Relaxed structures: Fm-3m Ar(100) on Cmcm InPO4(011)

4 cells of Ar(100) on 1 of InPO4(011), with [001] along [100]; the film is strained by +2.9% and +0.9% in the plane and −2.8% along its normal. The learned potential PET-MAD placed the film on the substrate, for up to three pairs of terminations. DFT then relaxed up to 6 Å on each side of the interface, with the rest of the substrate held and the rest of the film rigid, and the same atoms of each slab alone.

The interface (Ar28In14O56P14), relaxed in r2SCAN+rVV10:
112
Lattice="5.3292 0 0 0 10.4464 0 0 0 50.4" pbc="T T F"
O 5.328 4.18 6.999
O 1.257 1.244 7.159
O 4.07 1.232 7.154
O 0.009 9.505 7.219
P 0.001 0.572 7.705
In 2.669 2.312 8.215
P 0.001 4.443 8.442
In 0.004 7.877 8.383
O 5.325 5.956 8.871
O 5.327 0.655 9.237
O 1.295 3.84 9.165
O 4.036 3.837 9.167
O 2.662 6.526 9.832
O 1.402 8.657 9.777
O 3.932 8.653 9.778
O 2.663 1.143 9.941
P 2.665 7.945 10.358
In 2.667 4.654 10.735
In 0.001 9.955 10.916
P 2.664 1.433 11.416
O 2.662 2.891 11.817
O 2.664 8.177 11.845
O 1.401 0.749 12.037
O 3.929 0.75 12.035
O 1.279 5.571 12.282
O 4.051 5.573 12.281
O 5.327 3.448 12.427
O 0 8.592 12.497
P 0 4.889 12.895
In 0 1.637 13.442
In 2.665 6.86 13.442
P 0 8.831 13.989
O 0 5.129 14.388
O 0 10.268 14.46
O 1.273 8.14 14.579
O 4.056 8.14 14.579
O 1.392 2.559 14.884
O 3.937 2.559 14.884
O 2.665 0.432 15.004
O 2.665 5.571 15.076
P 2.665 1.868 15.475
In 0 3.839 16.022
In 2.665 9.063 16.022
P 2.665 5.811 16.569
O 2.665 2.108 16.967
O 2.665 7.247 17.039
O 1.392 5.119 17.159
O 3.937 5.119 17.159
O 1.273 9.985 17.464
O 4.056 9.985 17.464
O 0 7.858 17.584
O 0 2.55 17.655
P 0 9.294 18.054
In 2.665 0.819 18.601
In 0 6.042 18.601
P 0 2.79 19.148
O 0 4.231 19.613
O 0 9.518 19.555
O 1.276 2.101 19.758
O 4.053 2.101 19.758
O 1.402 6.928 20.009
O 3.929 6.929 20.009
O 2.665 4.784 20.21
O 2.666 9.963 20.214
P 2.665 6.239 20.63
In 0.001 8.173 21.142
In 2.666 3.021 21.292
P 2.666 10.19 21.704
O 2.666 6.516 22.107
O 2.666 1.164 22.226
O 1.402 9.479 22.289
O 3.93 9.48 22.289
O 1.294 3.835 22.833
O 4.04 3.835 22.832
O 0.001 6.991 22.789
O 0.001 1.724 23.155
P 0.002 3.237 23.559
In 0.002 10.259 23.702
In 2.669 5.336 23.829
P 0.003 7.085 24.322
O 0.004 8.589 24.81
O 1.263 6.419 24.87
O 4.074 6.418 24.872
O 0.002 3.535 24.997
Ar 0.023 0.818 26.583
Ar 2.679 4.13 26.981
Ar 2.682 8.85 27.012
Ar 0.027 6.545 27.891
Ar 2.718 1.245 29.675
Ar 0.053 3.75 30.018
Ar 0.059 9.266 30.121
Ar 2.712 6.564 30.211
Ar 0.058 1.33 32.658
Ar 2.723 3.942 32.658
Ar 0.058 6.553 32.658
Ar 2.723 9.165 32.658
Ar 2.723 1.33 35.175
Ar 0.058 3.942 35.175
Ar 2.723 6.553 35.175
Ar 0.058 9.165 35.175
Ar 0.058 1.33 37.692
Ar 2.723 3.942 37.692
Ar 0.058 6.553 37.692
Ar 2.723 9.165 37.692
Ar 2.715 1.317 40.339
Ar 0.051 3.929 40.339
Ar 2.715 6.541 40.339
Ar 0.051 9.152 40.339
Ar 0.044 1.317 43.019
Ar 2.709 3.929 43.019
Ar 0.044 6.54 43.019
Ar 2.709 9.152 43.019

The strained slab of Fm-3m Ar(100) alone (Ar28), relaxed in r2SCAN+rVV10:
28
Lattice="5.3292 0 0 0 10.4464 0 0 0 28.8" pbc="T T F"
Ar 0.096 1.44 6.555
Ar 2.761 4.052 6.555
Ar 0.096 6.664 6.555
Ar 2.761 9.275 6.555
Ar 2.767 1.442 9.236
Ar 0.102 4.053 9.236
Ar 2.767 6.665 9.236
Ar 0.102 9.276 9.236
Ar 0.111 1.453 11.884
Ar 2.775 4.065 11.884
Ar 0.111 6.676 11.884
Ar 2.775 9.288 11.884
Ar 2.775 1.453 14.401
Ar 0.111 4.065 14.401
Ar 2.775 6.676 14.401
Ar 0.111 9.288 14.401
Ar 0.111 1.453 16.918
Ar 2.775 4.065 16.918
Ar 0.111 6.676 16.918
Ar 2.775 9.288 16.918
Ar 2.768 1.441 19.565
Ar 0.103 4.052 19.565
Ar 2.768 6.664 19.565
Ar 0.103 9.275 19.565
Ar 0.097 1.44 22.245
Ar 2.762 4.052 22.245
Ar 0.097 6.664 22.245
Ar 2.762 9.275 22.245
